Relaxed structures from a DFT study of these cases:
- MoCl5 adsorbed on a full inhibitor layer of pivalic acid (bound by tBuCOOH + OH* → C5H9O2* + H2O; 3.6 per nm²) on amorphous Al2O3 with 7.2 OH per nm²
- the reaction [C5H9O2]* + MoCl5 → Cl* + [C5H9O2]MoCl4* at a full inhibitor layer of pivalic acid (bound by tBuCOOH + OH* → C5H9O2* + H2O; 3.6 per nm²) on amorphous Al2O3 with 7.2 OH per nm²
- the reaction MoCl5 → MoCl4* + Cl* at a full inhibitor layer of pivalic acid (bound by tBuCOOH + OH* → C5H9O2* + H2O; 3.6 per nm²) on amorphous Al2O3 with 7.2 OH per nm²
- the reaction O-H* + MoCl5 → O-MoCl4* + HCl at a full inhibitor layer of pivalic acid (bound by tBuCOOH + OH* → C5H9O2* + H2O; 3.6 per nm²) on amorphous Al2O3 with 7.2 OH per nm²
- MoCl5 adsorbed on a full inhibitor layer of pivalic acid (bound by tBuCOOH + OH* → C5H9O2* + H2O; 3.6 per nm²), less one molecule per cell, on amorphous Al2O3 with 7.2 OH per nm²
- the reaction MoCl5 → MoCl4* + Cl* at a full inhibitor layer of pivalic acid (bound by tBuCOOH + OH* → C5H9O2* + H2O; 3.6 per nm²), less one molecule per cell, on amorphous Al2O3 with 7.2 OH per nm²
- the reaction O-H* + MoCl5 → O-MoCl4* + HCl at a full inhibitor layer of pivalic acid (bound by tBuCOOH + OH* → C5H9O2* + H2O; 3.6 per nm²), less one molecule per cell, on amorphous Al2O3 with 7.2 OH per nm²
- the reaction [C5H9O2]* + MoCl5 → Cl* + [C5H9O2]MoCl4 at a full inhibitor layer of pivalic acid (bound by tBuCOOH + OH* → C5H9O2* + H2O; 3.6 per nm²), less one molecule per cell, on amorphous Al2O3 with 7.2 OH per nm²

They can include metastable forms and reference structures, such as a clean host or a free molecule. Learned potentials proposed many of the starting structures, and made any amorphous part.

A slab (Al36C20Cl5H46MoO65, net moment 1 μB), relaxed in r2SCAN+rVV10 with the first 52 atoms held:
173
Lattice="10.3634 0 0 -0.0736 10.699 0 0 0 32.5" pbc="T T F"
H 0.559 4.656 6
H 9.607 0.713 6.199
H 5.632 10.403 6.731
O 0.467 5.129 6.829
O 9.748 10.666 6.761
H 9.216 6.821 7.071
O 5.081 10.394 7.52
H 5.85 3.325 7.611
H 1.074 0.032 7.696
O 8.667 6.339 7.703
O 9.895 2.857 7.856
O 7.309 9.059 7.923
O 7.394 1.112 8.008
O 5.21 2.731 8.013
O 2.407 3.369 8.13
Al 9.449 4.684 8.081
Al 1.776 5.05 8.104
O 2.843 6.349 8.106
Al 8.641 10.293 8.097
O 1.708 0.529 8.281
Al 1.059 2.227 8.485
Al 5.694 1.061 8.626
O 7.882 4.029 8.639
O 9.609 8.793 8.656
Al 8.473 2.212 8.85
Al 5.698 9.097 8.78
Al 8.071 7.672 8.858
O 3.776 9.044 9.201
Al 3.864 3.176 9.336
O 0.419 4.942 9.326
O 9.387 0.712 9.424
Al 3.141 7.388 9.432
O 4.031 1.361 9.509
O 6.329 7.542 9.528
Al 2.936 10.63 9.5
O 5.972 10.427 9.972
Al 6.879 4.149 10.114
O 0.801 2.328 10.245
O 5.134 4.168 10.174
Al 10.305 8.272 10.16
O 1.593 7.613 10.329
O 9.011 7.104 10.36
O 7.605 2.534 10.503
O 2.728 4.054 10.619
Al 0.226 0.58 10.739
O 4.096 6.629 10.674
Al 0.954 4.024 10.781
O 1.936 10.629 10.955
O 7.274 5.504 11.122
Al 5.875 6.843 11.183
O 9.971 9.604 11.252
Al 4.009 4.947 11.604
Al 5.891 10.123 11.646
Al 8.878 5.958 11.717
O 10.072 4.605 11.951
Al 8.047 1.804 12.114
Al 1.994 7.293 12.081
O 9.769 1.299 12.237
O 6.399 8.432 12.18
O 4.399 10.506 12.545
O 6.903 0.53 12.587
O 2.479 5.66 12.553
O 5.237 5.967 12.611
O 0.278 7.466 12.67
Al 2.542 10.401 12.667
O 4.482 3.581 12.797
Al 10.105 9.17 12.897
O 2.739 8.544 13.077
O 2.329 1.437 13.216
O 7.602 3.129 13.166
O 8.649 6.023 13.549
O 0.884 10.245 13.552
Al 0.437 1.234 13.847
Al 3.523 2.504 13.789
Al 6 3.306 13.765
Al 9.737 4.436 13.795
Al 7.096 8.449 13.844
O 8.854 8.681 14.039
Al 5.409 0.147 14.083
O 0.22 2.959 14.303
Al 2.302 5.379 14.278
Al 5.151 6.132 14.308
O 5.086 1.853 14.474
Al 10.043 7.093 14.457
O 0.615 5.571 14.556
H 1.597 3.344 14.74
O 2.583 3.693 14.774
O 6.524 7.11 14.805
O 6.71 9.906 14.795
O 9.126 1.026 14.856
O 5.992 4.673 14.898
O 3.516 6.55 14.856
Al 2.862 8.329 14.96
O 4.082 9.748 15.017
Al 7.558 5.581 15.202
O 1.029 8.116 15.208
O 8.719 4.241 15.302
Al 8.273 10.351 15.585
O 1.401 1.071 15.694
Al 9.222 2.608 15.681
H 0.565 8.758 15.81
O 9.051 6.793 16.041
H 4.453 9.674 15.961
H 3.647 0.796 16.519
O 9.535 9.497 16.458
C 1.178 1.664 16.767
O 3.009 8.156 16.837
O 0.134 2.383 16.983
H 3.887 2.481 17.006
O 7.868 2.455 16.966
O 7.496 5.795 17.134
O 7.56 0.268 17.162
C 8.609 6.374 17.178
C 3.583 1.489 17.35
H 0.959 6.247 17.373
O 4.911 9.18 17.382
H 9.587 9.766 17.375
C 7.546 1.436 17.64
H 4.995 5.724 17.617
C 4.045 8.319 17.594
H 0.176 4.687 17.711
H 3.223 5.744 17.671
C 2.167 1.509 17.914
H 1.886 10.038 17.866
H 4.281 1.155 18.117
C 0.376 5.685 18.105
C 4.128 5.928 18.25
H 0.107 8.314 18.264
C 9.432 6.418 18.445
H 2.229 3.605 18.482
C 1.852 0.16 18.577
H 6.705 3.709 18.766
C 4.159 7.366 18.787
C 2.028 2.633 18.933
H 6.314 7.528 18.868
C 9.742 7.841 18.918
H 0.839 0.147 18.99
H 0.963 5.579 19.019
H 8.839 8.453 18.972
C 7.238 1.622 19.118
H 5.323 2.657 19.055
H 4.158 5.226 19.089
H 5.673 0.109 19.246
H 2.035 7.556 19.185
H 9.148 2.682 19.313
C 6.355 2.854 19.343
H 8.5 4.642 19.264
H 1.036 2.659 19.383
H 2.475 10.694 19.403
C 5.46 7.605 19.54
C 8.694 5.671 19.552
H 7.206 10.209 19.599
C 6.619 0.369 19.721
H 9.241 0.954 19.671
H 2.775 2.477 19.719
C 2.974 7.603 19.728
C 8.618 1.847 19.768
H 7.742 6.142 19.792
H 10.174 7.781 19.919
H 5.475 8.594 19.997
H 3.047 8.581 20.211
H 5.563 6.857 20.331
H 6.362 3.116 20.403
H 9.317 5.67 20.448
H 2.965 6.838 20.51
H 6.452 0.529 20.788
H 8.483 2.049 20.833
Cl 0.887 4.23 21.923
Cl 3.955 1.17 22.045
Cl 3.988 4.276 22.008
Cl 0.867 1.14 22.22
Mo 2.433 2.74 22.676
Cl 2.464 2.863 24.859

A slab (Al36C20Cl5H46MoO65, net moment 1 μB), relaxed in r2SCAN+rVV10 with the first 52 atoms held:
173
Lattice="10.3634 0 0 -0.0736 10.699 0 0 0 32.5" pbc="T T F"
H 0.559 4.656 6
H 9.607 0.713 6.199
H 5.632 10.403 6.731
O 0.467 5.129 6.829
O 9.748 10.666 6.761
H 9.216 6.821 7.071
O 5.081 10.394 7.52
H 5.85 3.325 7.611
H 1.074 0.032 7.696
O 8.667 6.339 7.703
O 9.895 2.857 7.856
O 7.309 9.059 7.923
O 7.394 1.112 8.008
O 5.21 2.731 8.013
O 2.407 3.369 8.13
Al 9.449 4.684 8.081
Al 1.776 5.05 8.104
O 2.843 6.349 8.106
Al 8.641 10.293 8.097
O 1.708 0.529 8.281
Al 1.059 2.227 8.485
Al 5.694 1.061 8.626
O 7.882 4.029 8.639
O 9.609 8.793 8.656
Al 8.473 2.212 8.85
Al 5.698 9.097 8.78
Al 8.071 7.672 8.858
O 3.776 9.044 9.201
Al 3.864 3.176 9.336
O 0.419 4.942 9.326
O 9.387 0.712 9.424
Al 3.141 7.388 9.432
O 4.031 1.361 9.509
O 6.329 7.542 9.528
Al 2.936 10.63 9.5
O 5.972 10.427 9.972
Al 6.879 4.149 10.114
O 0.801 2.328 10.245
O 5.134 4.168 10.174
Al 10.305 8.272 10.16
O 1.593 7.613 10.329
O 9.011 7.104 10.36
O 7.605 2.534 10.503
O 2.728 4.054 10.619
Al 0.226 0.58 10.739
O 4.096 6.629 10.674
Al 0.954 4.024 10.781
O 1.936 10.629 10.955
O 7.274 5.504 11.122
Al 5.875 6.843 11.183
O 9.971 9.604 11.252
Al 4.009 4.947 11.604
Al 5.891 10.122 11.645
Al 8.877 5.956 11.715
O 10.07 4.603 11.95
Al 8.047 1.804 12.114
Al 1.997 7.294 12.081
O 9.769 1.297 12.24
O 6.4 8.432 12.181
O 4.4 10.507 12.544
O 6.902 0.53 12.588
O 2.481 5.661 12.552
O 5.238 5.967 12.611
O 0.283 7.469 12.671
Al 2.543 10.402 12.667
O 4.483 3.582 12.798
Al 10.105 9.173 12.897
O 2.742 8.545 13.078
O 2.33 1.437 13.217
O 7.603 3.129 13.166
O 8.649 6.021 13.545
O 0.885 10.244 13.556
Al 3.523 2.504 13.79
Al 6.001 3.308 13.765
Al 9.733 4.434 13.793
Al 7.099 8.45 13.846
Al 0.439 1.234 13.853
O 8.856 8.678 14.037
Al 5.412 0.15 14.08
O 0.218 2.959 14.303
Al 2.302 5.378 14.276
Al 5.151 6.132 14.308
O 5.088 1.854 14.474
Al 10.046 7.094 14.451
O 0.614 5.57 14.551
H 1.594 3.344 14.737
O 2.581 3.693 14.773
O 6.523 7.112 14.805
O 6.712 9.908 14.796
O 9.129 1.024 14.871
O 5.993 4.675 14.899
O 3.516 6.549 14.856
Al 2.868 8.329 14.96
O 4.086 9.749 15.017
Al 7.559 5.584 15.201
O 1.035 8.115 15.214
O 8.716 4.239 15.302
Al 8.267 10.354 15.6
O 1.404 1.079 15.696
Al 9.226 2.61 15.69
H 0.573 8.75 15.821
O 9.05 6.789 16.025
H 4.46 9.676 15.957
H 3.658 0.793 16.531
O 9.511 9.481 16.48
C 1.185 1.677 16.769
O 3.028 8.154 16.838
O 0.144 2.4 16.984
H 3.889 2.483 17.005
O 7.882 2.458 16.993
O 7.512 5.795 17.141
O 7.546 0.273 17.169
C 8.633 6.36 17.167
H 1.006 6.374 17.307
C 3.587 1.493 17.357
O 4.932 9.177 17.378
H 9.537 9.727 17.404
H 0.313 4.756 17.561
H 4.996 5.7 17.619
C 4.068 8.314 17.589
C 7.544 1.438 17.657
H 3.226 5.748 17.67
H 1.849 10.047 17.823
C 2.17 1.515 17.917
C 0.464 5.739 18.009
H 4.283 1.169 18.13
C 4.131 5.919 18.25
H 0.077 8.33 18.332
C 9.49 6.377 18.411
H 2.264 3.596 18.503
C 1.843 0.155 18.553
H 6.742 3.715 18.813
C 4.19 7.358 18.781
H 6.351 7.468 18.836
C 2.035 2.628 18.949
H 1.069 5.612 18.908
H 0.838 0.154 18.984
C 9.736 7.787 18.958
C 7.233 1.612 19.136
H 5.34 2.683 19.062
H 8.632 4.528 19.121
H 4.15 5.22 19.09
H 8.808 8.357 19.055
H 5.642 0.12 19.233
H 2.073 7.599 19.215
H 9.172 2.613 19.357
H 1.032 2.675 19.373
C 6.371 2.857 19.37
H 2.481 10.656 19.358
C 8.818 5.532 19.489
C 5.507 7.576 19.516
H 7.16 10.197 19.609
C 6.583 0.366 19.724
H 9.211 0.881 19.694
C 3.025 7.628 19.738
C 8.614 1.791 19.798
H 2.745 2.454 19.762
H 7.865 5.959 19.803
H 10.179 7.683 19.95
H 5.548 8.569 19.962
H 3.132 8.608 20.21
H 5.601 6.836 20.315
H 6.369 3.102 20.435
H 9.479 5.471 20.356
H 3.014 6.876 20.533
H 6.407 0.523 20.791
H 8.479 1.981 20.865
Cl 0.166 9.782 21.844
Cl 3.727 0.664 21.953
Cl 0.934 2.129 22.436
Mo 1.85 0.095 23.026
Cl 2.696 8.721 23.451
Cl 1.571 0.508 25.191

A slab (Al36C20Cl5H46MoO65, net moment 1 μB), relaxed in r2SCAN+rVV10 with the first 52 atoms held:
173
Lattice="10.3634 0 0 -0.0736 10.699 0 0 0 32.5" pbc="T T F"
H 0.559 4.656 6
H 9.607 0.713 6.199
H 5.632 10.403 6.731
O 0.467 5.129 6.829
O 9.748 10.666 6.761
H 9.216 6.821 7.071
O 5.081 10.394 7.52
H 5.85 3.325 7.611
H 1.074 0.032 7.696
O 8.667 6.339 7.703
O 9.895 2.857 7.856
O 7.309 9.059 7.923
O 7.394 1.112 8.008
O 5.21 2.731 8.013
O 2.407 3.369 8.13
Al 9.449 4.684 8.081
Al 1.776 5.05 8.104
O 2.843 6.349 8.106
Al 8.641 10.293 8.097
O 1.708 0.529 8.281
Al 1.059 2.227 8.485
Al 5.694 1.061 8.626
O 7.882 4.029 8.639
O 9.609 8.793 8.656
Al 8.473 2.212 8.85
Al 5.698 9.097 8.78
Al 8.071 7.672 8.858
O 3.776 9.044 9.201
Al 3.864 3.176 9.336
O 0.419 4.942 9.326
O 9.387 0.712 9.424
Al 3.141 7.388 9.432
O 4.031 1.361 9.509
O 6.329 7.542 9.528
Al 2.936 10.63 9.5
O 5.972 10.427 9.972
Al 6.879 4.149 10.114
O 0.801 2.328 10.245
O 5.134 4.168 10.174
Al 10.305 8.272 10.16
O 1.593 7.613 10.329
O 9.011 7.104 10.36
O 7.605 2.534 10.503
O 2.728 4.054 10.619
Al 0.226 0.58 10.739
O 4.096 6.629 10.674
Al 0.954 4.024 10.781
O 1.936 10.629 10.955
O 7.274 5.504 11.122
Al 5.875 6.843 11.183
O 9.971 9.604 11.252
Al 4.009 4.947 11.604
Al 5.891 10.123 11.646
Al 8.877 5.957 11.716
O 10.071 4.604 11.951
Al 8.047 1.804 12.114
Al 1.995 7.293 12.081
O 9.769 1.299 12.238
O 6.4 8.432 12.18
O 4.4 10.506 12.544
O 6.903 0.53 12.587
O 2.48 5.66 12.552
O 5.238 5.967 12.61
O 0.279 7.467 12.671
Al 2.543 10.401 12.667
O 4.483 3.581 12.797
Al 10.105 9.171 12.897
O 2.74 8.544 13.077
O 2.33 1.436 13.217
O 7.603 3.129 13.166
O 8.649 6.023 13.548
O 0.884 10.244 13.553
Al 0.438 1.234 13.849
Al 3.523 2.504 13.789
Al 6.001 3.306 13.764
Al 9.736 4.435 13.795
Al 7.097 8.448 13.844
O 8.854 8.681 14.04
Al 5.409 0.148 14.082
O 0.221 2.958 14.304
Al 2.302 5.378 14.277
Al 5.151 6.131 14.307
O 5.087 1.853 14.474
Al 10.045 7.093 14.456
O 0.615 5.571 14.555
H 1.594 3.343 14.738
O 2.582 3.693 14.773
O 6.524 7.11 14.805
O 6.71 9.906 14.794
O 9.128 1.026 14.86
O 5.992 4.673 14.898
O 3.517 6.549 14.856
Al 2.864 8.329 14.96
O 4.082 9.75 15.019
Al 7.558 5.581 15.201
O 1.032 8.116 15.209
O 8.719 4.239 15.302
Al 8.273 10.35 15.586
O 1.401 1.071 15.696
Al 9.224 2.608 15.685
H 0.569 8.756 15.814
O 9.053 6.792 16.038
H 4.452 9.677 15.962
H 3.654 0.809 16.516
O 9.529 9.494 16.464
C 1.181 1.666 16.768
O 3.015 8.154 16.836
O 0.139 2.388 16.986
H 3.881 2.495 17.009
O 7.873 2.456 16.975
O 7.5 5.796 17.135
O 7.554 0.268 17.158
C 8.616 6.37 17.175
C 3.586 1.499 17.35
H 0.979 6.308 17.367
O 4.915 9.179 17.385
H 9.577 9.765 17.381
C 7.544 1.434 17.643
H 4.982 5.715 17.609
C 4.05 8.316 17.593
H 0.23 4.723 17.662
H 3.212 5.743 17.673
H 1.892 10.035 17.841
C 2.169 1.506 17.915
H 4.287 1.168 18.115
C 0.406 5.714 18.082
C 4.12 5.922 18.247
H 0.081 8.33 18.295
C 9.446 6.408 18.438
H 2.219 3.597 18.507
C 1.861 0.148 18.563
H 6.712 3.701 18.781
C 4.164 7.36 18.785
C 2.026 2.618 18.947
H 6.321 7.494 18.859
C 9.721 7.831 18.935
H 0.852 0.129 18.982
H 0.993 5.598 18.995
H 8.805 8.424 18.991
C 7.238 1.61 19.122
H 5.329 2.656 19.089
H 4.153 5.22 19.085
H 5.658 0.111 19.247
H 8.557 4.596 19.219
H 2.043 7.593 19.191
H 9.162 2.644 19.323
H 1.036 2.632 19.402
C 6.366 2.847 19.362
H 2.491 10.672 19.381
C 8.73 5.622 19.532
C 5.47 7.586 19.533
H 7.187 10.192 19.579
C 6.61 0.357 19.716
H 9.233 0.912 19.662
H 2.779 2.457 19.727
C 2.985 7.611 19.731
C 8.622 1.812 19.771
H 7.769 6.065 19.787
H 10.146 7.765 19.939
H 5.498 8.576 19.986
H 3.082 8.58 20.226
H 5.566 6.839 20.327
H 6.389 3.108 20.423
H 9.359 5.613 20.424
H 2.961 6.837 20.503
H 6.454 0.506 20.786
H 8.494 2.003 20.839
Cl 3.976 1.123 22.038
Cl 3.788 4.22 21.992
Cl 0.695 4.01 22.063
Cl 0.894 0.919 22.17
Mo 2.358 2.586 22.697
Cl 2.418 2.653 24.882

A slab (Al36C20H46O65), relaxed in r2SCAN+rVV10 with the first 52 atoms held:
167
Lattice="10.3634 0 0 -0.0736 10.699 0 0 0 27.5" pbc="T T F"
H 0.559 4.656 6
H 9.607 0.713 6.199
H 5.632 10.403 6.731
O 0.467 5.129 6.829
O 9.748 10.666 6.761
H 9.216 6.821 7.071
O 5.081 10.394 7.52
H 5.85 3.325 7.611
H 1.074 0.032 7.696
O 8.667 6.339 7.703
O 9.895 2.857 7.856
O 7.309 9.059 7.923
O 7.394 1.112 8.008
O 5.21 2.731 8.013
O 2.407 3.369 8.13
Al 9.449 4.684 8.081
Al 1.776 5.05 8.104
O 2.843 6.349 8.106
Al 8.641 10.293 8.097
O 1.708 0.529 8.281
Al 1.059 2.227 8.485
Al 5.694 1.061 8.626
O 7.882 4.029 8.639
O 9.609 8.793 8.656
Al 8.473 2.212 8.85
Al 5.698 9.097 8.78
Al 8.071 7.672 8.858
O 3.776 9.044 9.201
Al 3.864 3.176 9.336
O 0.419 4.942 9.326
O 9.387 0.712 9.424
Al 3.141 7.388 9.432
O 4.031 1.361 9.509
O 6.329 7.542 9.528
Al 2.936 10.63 9.5
O 5.972 10.427 9.972
Al 6.879 4.149 10.114
O 0.801 2.328 10.245
O 5.134 4.168 10.174
Al 10.305 8.272 10.16
O 1.593 7.613 10.329
O 9.011 7.104 10.36
O 7.605 2.534 10.503
O 2.728 4.054 10.619
Al 0.226 0.58 10.739
O 4.096 6.629 10.674
Al 0.954 4.024 10.781
O 1.936 10.629 10.955
O 7.274 5.504 11.122
Al 5.875 6.843 11.183
O 9.971 9.604 11.252
Al 4.009 4.947 11.604
Al 5.891 10.123 11.646
Al 8.877 5.955 11.715
O 10.07 4.602 11.951
Al 8.048 1.804 12.114
Al 1.996 7.294 12.08
O 9.77 1.297 12.241
O 6.399 8.432 12.181
O 4.4 10.508 12.544
O 6.904 0.53 12.588
O 2.479 5.661 12.55
O 5.238 5.967 12.61
O 0.281 7.469 12.671
Al 2.543 10.403 12.668
O 4.483 3.581 12.799
Al 10.104 9.173 12.897
O 2.741 8.545 13.077
O 2.329 1.435 13.223
O 7.604 3.129 13.167
O 8.648 6.022 13.545
O 0.884 10.244 13.557
Al 3.523 2.504 13.792
Al 6.002 3.307 13.765
Al 9.733 4.432 13.794
Al 7.097 8.449 13.845
Al 0.436 1.232 13.854
O 8.855 8.68 14.039
Al 5.409 0.149 14.082
O 0.217 2.957 14.307
Al 2.301 5.378 14.275
Al 5.151 6.131 14.307
Al 10.046 7.094 14.45
O 5.088 1.854 14.476
O 0.614 5.569 14.55
H 1.592 3.343 14.74
O 2.579 3.693 14.773
O 6.523 7.111 14.806
O 6.709 9.906 14.796
O 9.125 1.022 14.868
O 5.994 4.674 14.9
O 3.516 6.549 14.852
Al 2.866 8.33 14.958
O 4.078 9.755 15.017
Al 7.559 5.584 15.202
O 1.034 8.115 15.211
O 8.716 4.239 15.303
Al 8.267 10.348 15.597
O 1.391 1.075 15.71
Al 9.219 2.607 15.688
H 0.572 8.751 15.818
O 9.051 6.792 16.023
H 4.449 9.685 15.96
H 3.642 0.813 16.532
O 9.515 9.48 16.478
C 1.169 1.671 16.783
O 3.029 8.149 16.833
O 0.127 2.395 16.995
H 3.847 2.508 17
O 7.862 2.452 16.977
O 7.519 5.794 17.142
O 7.545 0.265 17.17
C 8.639 6.361 17.165
H 1.017 6.414 17.302
C 3.568 1.513 17.357
O 4.926 9.184 17.372
H 9.557 9.751 17.395
H 0.338 4.786 17.529
C 7.526 1.434 17.646
H 3.23 5.738 17.645
H 5 5.692 17.564
C 4.073 8.309 17.578
H 1.879 10.039 17.84
C 2.155 1.511 17.931
C 0.481 5.763 17.994
H 4.277 1.206 18.123
C 4.146 5.905 18.211
H 0.066 8.343 18.34
C 9.501 6.382 18.406
H 2.225 3.591 18.534
C 1.855 0.146 18.569
H 6.765 3.734 18.78
C 4.213 7.339 18.755
H 6.373 7.454 18.778
H 1.087 5.626 18.89
H 0.848 0.124 18.996
C 2.014 2.615 18.973
H 5.333 2.74 19.005
H 4.18 5.198 19.045
C 9.725 7.794 18.96
H 8.79 8.354 19.04
C 7.194 1.62 19.119
H 8.678 4.511 19.101
H 5.598 0.13 19.161
H 2.102 7.576 19.22
C 6.361 2.888 19.333
H 1.016 2.644 19.408
H 9.154 2.574 19.354
H 2.493 10.665 19.378
C 8.844 5.517 19.477
C 5.54 7.55 19.473
C 6.505 0.392 19.703
H 9.144 0.844 19.708
C 3.06 7.595 19.732
H 7.087 10.221 19.651
C 8.571 1.77 19.798
H 2.737 2.443 19.776
H 7.883 5.923 19.792
H 5.586 8.537 19.931
H 10.154 7.703 19.96
H 3.173 8.566 20.219
H 9.505 5.463 20.345
H 5.649 6.798 20.259
H 6.345 3.137 20.397
H 3.058 6.826 20.51
H 6.259 0.579 20.751
H 8.425 1.977 20.861

A slab (Al36C20H46O65), relaxed in r2SCAN+rVV10 with the first 52 atoms held:
167
Lattice="10.3634 0 0 -0.0736 10.699 0 0 0 27.5" pbc="T T F"
H 0.559 4.656 6
H 9.607 0.713 6.199
H 5.632 10.403 6.731
O 0.467 5.129 6.829
O 9.748 10.666 6.761
H 9.216 6.821 7.071
O 5.081 10.394 7.52
H 5.85 3.325 7.611
H 1.074 0.032 7.696
O 8.667 6.339 7.703
O 9.895 2.857 7.856
O 7.309 9.059 7.923
O 7.394 1.112 8.008
O 5.21 2.731 8.013
O 2.407 3.369 8.13
Al 9.449 4.684 8.081
Al 1.776 5.05 8.104
O 2.843 6.349 8.106
Al 8.641 10.293 8.097
O 1.708 0.529 8.281
Al 1.059 2.227 8.485
Al 5.694 1.061 8.626
O 7.882 4.029 8.639
O 9.609 8.793 8.656
Al 8.473 2.212 8.85
Al 5.698 9.097 8.78
Al 8.071 7.672 8.858
O 3.776 9.044 9.201
Al 3.864 3.176 9.336
O 0.419 4.942 9.326
O 9.387 0.712 9.424
Al 3.141 7.388 9.432
O 4.031 1.361 9.509
O 6.329 7.542 9.528
Al 2.936 10.63 9.5
O 5.972 10.427 9.972
Al 6.879 4.149 10.114
O 0.801 2.328 10.245
O 5.134 4.168 10.174
Al 10.305 8.272 10.16
O 1.593 7.613 10.329
O 9.011 7.104 10.36
O 7.605 2.534 10.503
O 2.728 4.054 10.619
Al 0.226 0.58 10.739
O 4.096 6.629 10.674
Al 0.954 4.024 10.781
O 1.936 10.629 10.955
O 7.274 5.504 11.122
Al 5.875 6.843 11.183
O 9.971 9.604 11.252
Al 4.009 4.947 11.604
Al 5.89 10.123 11.645
Al 8.877 5.955 11.714
O 10.071 4.602 11.95
Al 8.047 1.804 12.114
Al 1.997 7.294 12.08
O 9.769 1.296 12.242
O 6.399 8.433 12.182
O 4.399 10.509 12.543
O 6.902 0.53 12.589
O 2.48 5.661 12.55
O 5.238 5.967 12.61
O 0.283 7.469 12.67
Al 2.543 10.403 12.668
O 4.482 3.582 12.798
Al 10.105 9.173 12.897
O 2.742 8.545 13.076
O 2.329 1.436 13.223
O 7.602 3.129 13.165
O 8.649 6.02 13.545
O 0.884 10.244 13.557
Al 3.523 2.504 13.792
Al 6.001 3.309 13.764
Al 9.734 4.432 13.794
Al 7.099 8.45 13.846
Al 0.437 1.233 13.857
O 8.856 8.677 14.037
Al 5.412 0.151 14.079
O 0.218 2.957 14.307
Al 2.302 5.378 14.274
Al 5.152 6.132 14.306
Al 10.046 7.094 14.449
O 5.089 1.855 14.475
O 0.614 5.57 14.55
H 1.596 3.344 14.742
O 2.582 3.694 14.774
O 6.524 7.112 14.806
O 6.711 9.908 14.797
O 9.125 1.025 14.872
O 5.994 4.675 14.899
O 3.516 6.55 14.852
Al 2.868 8.33 14.957
O 4.082 9.754 15.015
Al 7.56 5.585 15.2
O 1.035 8.114 15.212
O 8.716 4.238 15.303
Al 8.265 10.354 15.602
O 1.393 1.074 15.708
Al 9.224 2.61 15.692
H 0.573 8.752 15.817
O 9.051 6.79 16.023
H 4.454 9.683 15.958
H 3.648 0.812 16.529
O 9.512 9.481 16.476
C 1.174 1.67 16.782
O 3.03 8.15 16.833
O 0.136 2.398 16.995
H 3.855 2.504 17.007
O 7.877 2.458 16.992
O 7.519 5.793 17.142
O 7.544 0.272 17.174
C 8.639 6.359 17.165
H 1.016 6.404 17.3
C 3.574 1.508 17.358
O 4.929 9.181 17.372
H 9.552 9.742 17.397
H 0.338 4.778 17.545
H 3.229 5.739 17.646
H 4.998 5.69 17.566
C 4.075 8.308 17.578
C 7.534 1.439 17.656
H 1.877 10.034 17.833
C 2.16 1.505 17.93
C 0.48 5.76 17.999
H 4.281 1.194 18.123
C 4.144 5.905 18.213
H 0.072 8.339 18.335
C 9.501 6.381 18.406
H 2.229 3.583 18.54
C 1.856 0.14 18.564
H 6.757 3.731 18.789
C 4.212 7.339 18.756
H 6.373 7.443 18.782
H 1.088 5.632 18.896
H 0.85 0.12 18.992
C 2.019 2.606 18.975
H 5.332 2.729 19.02
H 4.176 5.198 19.046
C 9.727 7.795 18.955
H 8.793 8.357 19.03
C 7.2 1.621 19.13
H 8.665 4.518 19.105
H 5.617 0.117 19.157
H 2.102 7.585 19.22
C 6.36 2.884 19.344
H 1.021 2.633 19.41
H 9.153 2.587 19.374
H 2.493 10.654 19.372
C 8.841 5.522 19.48
C 5.539 7.548 19.474
C 6.515 0.389 19.709
H 9.154 0.856 19.72
C 3.06 7.598 19.733
H 7.104 10.223 19.671
C 8.574 1.777 19.812
H 2.742 2.432 19.777
H 7.885 5.936 19.799
H 5.59 8.538 19.925
H 10.153 7.707 19.956
H 3.178 8.567 20.222
H 9.505 5.462 20.344
H 5.644 6.802 20.266
H 6.346 3.134 20.408
H 3.053 6.827 20.508
H 6.254 0.578 20.753
H 8.425 1.978 20.875
